Relaxed structures: R-3c Al2O3(0001) on F-43m ZnTe(110)

5 cells of Al2O3(0001) on 4 of ZnTe(110), with [10-10] along [1-10]; the film is strained by +4.6% and +2.5% in the plane and −1.5% along its normal. The learned potential PET-MAD placed the film on the substrate, for up to three pairs of terminations. DFT then relaxed up to 6 Å on each side of the interface, with the rest of the substrate held and the rest of the film rigid, and the same atoms of each slab alone.

The interface (80 Al, 120 O, 36 Te and 36 Zn atoms), relaxed in r2SCAN+rVV10:
272
Lattice="-8.606 0 0 -4.303 -12.1707 0 0 0 50.4" pbc="T T F"
Te -10.761 -7.771 7.638
Te -6.458 -7.771 7.638
Te -6.458 -1.685 7.638
Te -2.155 -1.685 7.638
Zn -8.611 -6.551 8.366
Zn -4.308 -6.551 8.366
Zn -8.611 -0.466 8.366
Zn -4.308 -0.466 8.366
Zn -10.759 -9.112 9.899
Zn -6.456 -9.112 9.899
Zn -6.456 -3.026 9.899
Zn -2.153 -3.026 9.899
Te -8.609 -10.642 10.003
Te -4.306 -10.642 10.003
Te -8.609 -4.557 10.003
Te -4.306 -4.557 10.003
Te -10.757 -7.623 12.107
Te -6.454 -7.623 12.107
Te -6.454 -1.538 12.107
Te -2.151 -1.538 12.107
Zn -8.605 -6.096 12.15
Zn -4.302 -6.096 12.15
Zn -8.605 -0.011 12.15
Zn -4.302 -0.011 12.15
Te -8.606 -10.649 14.273
Te -4.303 -10.649 14.273
Zn -10.758 -9.128 14.273
Zn -6.455 -9.128 14.273
Te -8.606 -4.564 14.273
Te -4.303 -4.564 14.273
Zn -6.455 -3.043 14.273
Zn -2.151 -3.043 14.273
Te -10.758 -7.607 16.424
Te -6.455 -7.607 16.424
Zn -8.606 -6.085 16.424
Zn -4.303 -6.085 16.424
Te -6.455 -1.521 16.424
Te -2.151 -1.521 16.424
Zn -4.303 0 16.424
Zn 0 0 16.424
Te -8.606 -10.649 18.576
Te -4.303 -10.649 18.576
Zn -10.758 -9.128 18.576
Zn -6.455 -9.128 18.576
Te -8.606 -4.564 18.576
Te -4.303 -4.564 18.576
Zn -6.455 -3.043 18.576
Zn -2.151 -3.043 18.576
Te -6.438 -7.502 20.626
Te -10.751 -7.542 20.707
Te -6.47 -1.511 20.691
Zn -4.288 -0.063 20.659
Zn -0.016 -0.02 20.683
Zn -8.602 -6.008 20.839
Zn -4.279 -5.97 20.813
Te -2.133 -1.586 20.756
Zn -6.452 -9.068 22.649
Te -8.618 -10.551 22.704
Zn -6.402 -3.149 22.713
Te -4.286 -10.527 22.753
Zn -2.159 -3.319 22.809
Zn -10.742 -9.005 22.902
Te -8.491 -4.657 23.149
Te -4.363 -4.668 23.052
Zn -8.606 -0.281 24.415
Zn -4.301 -0.278 24.39
Te -10.818 -7.176 24.824
Te -2.151 -1.616 24.841
Te -6.449 -1.498 24.974
Te -6.617 -8.16 25.056
Zn -8.384 -6.244 25.661
Zn -4.575 -7.073 26.135
Al -6.477 -9.814 27.401
Al -10.703 -7.491 27.436
Al -2.153 -2.516 27.398
Al -6.468 -0.164 27.428
O -7.955 -5.848 27.618
O -4.93 -5.876 27.699
O -5.017 -10.69 27.78
O -10.743 -10.62 27.77
O -7.954 -10.641 27.804
O -9.247 -8.321 27.845
O -3.688 -8.197 27.783
O -9.322 -3.431 27.817
O -6.422 -3.317 27.845
O -3.636 -3.342 27.805
O -7.997 -0.894 27.835
O -2.094 -5.786 27.858
O -4.978 -0.955 27.852
O -2.113 -0.855 27.903
O -6.375 -8.167 27.978
Al -6.444 -5.029 28.21
Al -3.598 -9.886 28.614
Al -3.544 -4.963 28.605
Al -7.904 -2.536 28.603
Al -7.9 -7.447 28.675
Al -3.576 -0.094 28.66
Al -9.35 -9.883 28.881
Al -9.396 -4.96 28.928
Al -5.028 -2.514 28.871
Al -0.744 -0.099 28.919
Al -4.987 -7.447 29.021
O -6.511 -6.42 29.715
O -4.989 -4.25 29.827
O -7.867 -4.131 29.823
O -9.227 -11.486 29.925
O -6.582 -11.507 29.934
O -12.218 -11.32 29.917
O -10.885 -9.071 29.871
O -9.185 -6.63 29.922
O -3.614 -6.463 29.927
O -2.303 -4.231 29.932
O -9.213 -1.811 29.939
O -6.603 -1.792 29.93
O -3.622 -1.595 29.946
O -4.897 -9.069 29.96
O -7.875 -8.835 29.98
Al -6.463 -9.843 30.746
Al -10.776 -7.41 30.73
Al -2.175 -2.511 30.734
Al -6.462 -0.094 30.73
Al -6.469 -4.927 30.842
Al -3.623 -9.846 31.241
Al -3.592 -4.972 31.242
Al -7.934 -2.478 31.232
Al -3.62 -0.1 31.247
Al -7.98 -7.44 31.304
O -10.79 -10.783 32.062
O -7.794 -10.576 32.065
O -5.177 -10.579 32.054
O -6.487 -8.349 32.062
O -9.48 -8.145 32.054
O -3.491 -8.142 32.065
O -2.184 -5.915 32.062
O -7.794 -5.707 32.065
O -5.177 -5.711 32.054
O -6.487 -3.481 32.062
O -9.48 -3.277 32.054
O -3.491 -3.273 32.065
O -2.184 -1.047 32.062
O -7.794 -0.839 32.065
O -5.177 -0.843 32.054
Al -9.347 -9.833 32.863
Al -5.044 -7.399 32.863
Al -9.347 -4.965 32.863
Al -5.044 -2.531 32.863
Al -0.741 -0.097 32.863
Al -6.493 -9.827 33.383
Al -10.796 -7.393 33.383
Al -6.493 -4.959 33.383
Al -2.19 -2.525 33.383
Al -6.493 -0.091 33.383
O -12.35 -11.518 34.181
O -6.361 -11.518 34.19
O -9.352 -11.312 34.185
O -10.664 -9.084 34.19
O -8.047 -9.084 34.181
O -5.049 -8.878 34.185
O -6.361 -6.65 34.19
O -3.744 -6.65 34.181
O -9.352 -6.444 34.185
O -8.047 -4.216 34.181
O -2.058 -4.216 34.19
O -5.049 -4.01 34.185
O -6.361 -1.782 34.19
O -3.744 -1.782 34.181
O -0.746 -1.576 34.185
Al -3.61 -9.828 34.99
Al -7.913 -7.394 34.99
Al -3.61 -4.96 34.99
Al -7.913 -2.525 34.99
Al -3.61 -0.091 34.99
Al -9.361 -9.833 35.508
Al -5.058 -7.399 35.508
Al -9.361 -4.965 35.508
Al -5.058 -2.531 35.508
Al -0.755 -0.097 35.508
O -7.921 -10.783 36.313
O -10.914 -10.579 36.306
O -4.925 -10.576 36.316
O -3.618 -8.349 36.313
O -9.228 -8.142 36.316
O -6.611 -8.145 36.306
O -7.921 -5.915 36.313
O -4.925 -5.707 36.316
O -2.308 -5.711 36.306
O -3.618 -3.481 36.313
O -9.228 -3.273 36.316
O -6.611 -3.277 36.306
O -7.921 -1.047 36.313
O -4.925 -0.839 36.316
O -2.308 -0.843 36.306
Al -6.478 -9.833 37.115
Al -10.781 -7.399 37.115
Al -6.478 -4.965 37.115
Al -2.175 -2.531 37.115
Al -6.478 -0.097 37.115
Al -3.624 -9.827 37.635
Al -7.927 -7.393 37.635
Al -3.624 -4.959 37.635
Al -7.927 -2.525 37.635
Al -3.624 -0.091 37.635
O -12.098 -11.518 38.441
O -9.481 -11.518 38.433
O -6.484 -11.312 38.436
O -7.795 -9.084 38.441
O -5.178 -9.084 38.433
O -10.786 -8.878 38.436
O -9.481 -6.65 38.433
O -3.492 -6.65 38.441
O -6.484 -6.444 38.436
O -7.795 -4.216 38.441
O -5.178 -4.216 38.433
O -2.181 -4.01 38.436
O -3.492 -1.782 38.441
O -0.875 -1.782 38.433
O -6.483 -1.576 38.436
Al -9.348 -9.827 39.255
Al -5.045 -7.393 39.255
Al -9.348 -4.959 39.255
Al -5.045 -2.525 39.255
Al -0.742 -0.09 39.255
Al -6.498 -9.832 39.726
Al -10.801 -7.398 39.726
Al -6.498 -4.964 39.726
Al -2.195 -2.53 39.726
Al -6.498 -0.095 39.726
O -5.071 -10.76 40.583
O -10.687 -10.602 40.599
O -8.025 -10.58 40.585
O -9.373 -8.325 40.583
O -6.384 -8.168 40.599
O -3.722 -8.146 40.585
O -5.071 -5.891 40.583
O -8.025 -5.712 40.585
O -2.081 -5.734 40.599
O -9.373 -3.457 40.583
O -6.384 -3.3 40.599
O -3.722 -3.278 40.585
O -5.071 -1.023 40.583
O -2.081 -0.866 40.599
O -8.025 -0.844 40.585
Al -3.622 -9.816 41.584
Al -7.925 -7.382 41.584
Al -3.622 -4.948 41.584
Al -7.925 -2.514 41.584
Al -3.622 -0.079 41.584
Al -9.367 -9.814 41.865
Al -5.064 -7.38 41.865
Al -9.367 -4.946 41.865
Al -5.064 -2.512 41.865
Al -0.761 -0.078 41.865
O -6.535 -11.509 42.681
O -12.276 -11.37 42.683
O -9.278 -11.442 42.693
O -10.838 -9.075 42.681
O -4.975 -9.008 42.693
O -7.973 -8.936 42.683
O -9.278 -6.574 42.693
O -6.535 -6.641 42.681
O -3.67 -6.502 42.683
O -2.232 -4.207 42.681
O -7.973 -4.067 42.683
O -4.975 -4.14 42.693
O -6.535 -1.773 42.681
O -0.672 -1.706 42.693
O -3.67 -1.633 42.683
Al -6.495 -9.8 42.803
Al -10.798 -7.366 42.803
Al -6.495 -4.932 42.803
Al -2.192 -2.498 42.803
Al -6.495 -0.064 42.803

The strained slab of R-3c Al2O3(0001) alone (80 Al and 120 O atoms), relaxed in r2SCAN+rVV10:
200
Lattice="-8.606 0 0 -4.303 -12.1707 0 0 0 28.8" pbc="T T F"
Al -6.481 -9.856 6.922
Al -10.784 -7.422 6.923
Al -6.481 -4.988 6.922
Al -2.178 -2.554 6.923
Al -6.481 -0.12 6.922
O -4.999 -10.719 6.961
O -10.744 -10.578 6.964
O -8.003 -10.647 6.951
O -9.302 -8.285 6.961
O -3.7 -8.213 6.952
O -6.441 -8.143 6.964
O -4.999 -5.85 6.961
O -8.003 -5.779 6.952
O -2.139 -5.71 6.964
O -9.302 -3.417 6.961
O -6.442 -3.276 6.964
O -3.701 -3.344 6.952
O -4.999 -0.982 6.961
O -8.003 -0.91 6.951
O -2.139 -0.841 6.965
Al -3.609 -9.84 7.769
Al -7.913 -7.406 7.769
Al -3.61 -4.972 7.769
Al -7.913 -2.537 7.769
Al -3.61 -0.103 7.769
Al -9.352 -9.839 8.047
Al -5.049 -7.404 8.046
Al -9.352 -4.97 8.046
Al -5.05 -2.535 8.046
Al -0.746 -0.102 8.047
O -6.594 -11.478 9.044
O -10.896 -9.044 9.044
O -6.594 -6.61 9.044
O -2.291 -4.176 9.044
O -6.594 -1.742 9.044
O -9.255 -11.507 9.062
O -12.204 -11.324 9.063
O -4.952 -9.073 9.062
O -7.902 -8.891 9.063
O -9.255 -6.639 9.062
O -3.598 -6.457 9.063
O -4.952 -4.204 9.061
O -7.901 -4.022 9.063
O -0.649 -1.77 9.062
O -3.599 -1.588 9.063
Al -6.477 -9.819 9.93
Al -10.78 -7.385 9.93
Al -6.477 -4.95 9.93
Al -2.174 -2.517 9.93
Al -6.477 -0.082 9.93
Al -3.627 -9.824 10.385
Al -7.93 -7.39 10.384
Al -3.627 -4.955 10.384
Al -7.93 -2.522 10.384
Al -3.627 -0.087 10.384
O -10.793 -10.773 11.213
O -7.796 -10.565 11.216
O -5.18 -10.568 11.206
O -6.49 -8.338 11.213
O -9.483 -8.134 11.206
O -3.493 -8.131 11.216
O -2.187 -5.904 11.213
O -7.796 -5.697 11.216
O -5.179 -5.7 11.206
O -6.49 -3.47 11.213
O -9.482 -3.266 11.206
O -3.493 -3.262 11.216
O -2.187 -1.036 11.213
O -7.796 -0.828 11.216
O -5.179 -0.832 11.206
Al -9.35 -9.822 12.015
Al -5.047 -7.388 12.015
Al -9.35 -4.954 12.015
Al -5.047 -2.52 12.015
Al -0.744 -0.086 12.015
Al -6.495 -9.816 12.534
Al -10.798 -7.382 12.534
Al -6.495 -4.948 12.534
Al -2.192 -2.514 12.534
Al -6.495 -0.08 12.534
O -12.353 -11.507 13.333
O -6.364 -11.507 13.341
O -9.355 -11.302 13.336
O -10.667 -9.073 13.341
O -8.05 -9.073 13.333
O -5.052 -8.868 13.336
O -6.364 -6.639 13.341
O -3.747 -6.639 13.333
O -9.355 -6.433 13.336
O -8.05 -4.205 13.333
O -2.061 -4.205 13.341
O -5.052 -3.999 13.336
O -6.364 -1.771 13.341
O -3.747 -1.771 13.333
O -0.749 -1.565 13.336
Al -3.613 -9.817 14.141
Al -7.915 -7.383 14.141
Al -3.612 -4.949 14.141
Al -7.915 -2.515 14.141
Al -3.612 -0.081 14.141
Al -9.363 -9.822 14.659
Al -5.06 -7.388 14.659
Al -9.363 -4.954 14.659
Al -5.06 -2.52 14.659
Al -0.757 -0.086 14.659
O -7.924 -10.773 15.464
O -10.917 -10.568 15.457
O -4.928 -10.565 15.467
O -3.621 -8.338 15.464
O -9.231 -8.131 15.467
O -6.614 -8.134 15.457
O -7.924 -5.904 15.464
O -4.928 -5.697 15.467
O -2.311 -5.7 15.457
O -3.621 -3.47 15.464
O -9.231 -3.262 15.467
O -6.614 -3.266 15.457
O -7.924 -1.036 15.464
O -4.928 -0.828 15.467
O -2.311 -0.832 15.457
Al -6.481 -9.822 16.266
Al -10.784 -7.388 16.266
Al -6.481 -4.954 16.266
Al -2.178 -2.52 16.266
Al -6.481 -0.086 16.266
Al -3.627 -9.816 16.786
Al -7.93 -7.382 16.786
Al -3.627 -4.948 16.786
Al -7.93 -2.514 16.786
Al -3.627 -0.08 16.786
O -12.101 -11.507 17.593
O -9.484 -11.507 17.584
O -6.486 -11.302 17.587
O -7.798 -9.073 17.593
O -5.181 -9.073 17.584
O -10.789 -8.868 17.587
O -9.484 -6.639 17.584
O -3.495 -6.639 17.593
O -6.486 -6.433 17.587
O -7.798 -4.205 17.593
O -5.181 -4.205 17.584
O -2.183 -3.999 17.587
O -3.495 -1.771 17.593
O -0.878 -1.771 17.584
O -6.486 -1.565 17.587
Al -9.351 -9.816 18.406
Al -5.048 -7.382 18.406
Al -9.351 -4.948 18.406
Al -5.048 -2.514 18.406
Al -0.745 -0.079 18.406
Al -6.5 -9.821 18.877
Al -10.803 -7.387 18.877
Al -6.5 -4.953 18.877
Al -2.197 -2.519 18.877
Al -6.5 -0.085 18.877
O -5.073 -10.749 19.734
O -8.027 -10.569 19.736
O -9.376 -8.315 19.734
O -3.724 -8.135 19.736
O -5.073 -5.881 19.734
O -8.027 -5.701 19.736
O -9.376 -3.446 19.734
O -3.724 -3.267 19.736
O -5.073 -1.012 19.734
O -8.027 -0.833 19.736
O -10.689 -10.592 19.751
O -6.386 -8.158 19.751
O -2.083 -5.723 19.751
O -6.386 -3.289 19.751
O -2.083 -0.855 19.751
Al -3.624 -9.805 20.735
Al -7.927 -7.371 20.735
Al -3.624 -4.937 20.735
Al -7.927 -2.503 20.735
Al -3.624 -0.069 20.735
Al -9.37 -9.803 21.017
Al -5.067 -7.369 21.017
Al -9.37 -4.935 21.017
Al -5.067 -2.501 21.017
Al -0.764 -0.067 21.017
O -6.538 -11.498 21.832
O -12.279 -11.359 21.834
O -9.28 -11.432 21.844
O -10.841 -9.064 21.832
O -4.977 -8.998 21.844
O -7.976 -8.925 21.834
O -9.28 -6.563 21.844
O -6.538 -6.63 21.832
O -3.673 -6.491 21.834
O -2.235 -4.196 21.832
O -7.976 -4.057 21.834
O -4.977 -4.129 21.844
O -6.538 -1.762 21.832
O -0.674 -1.695 21.844
O -3.673 -1.622 21.834
Al -6.498 -9.789 21.954
Al -10.801 -7.355 21.954
Al -6.498 -4.921 21.954
Al -2.195 -2.487 21.954
Al -6.498 -0.053 21.954
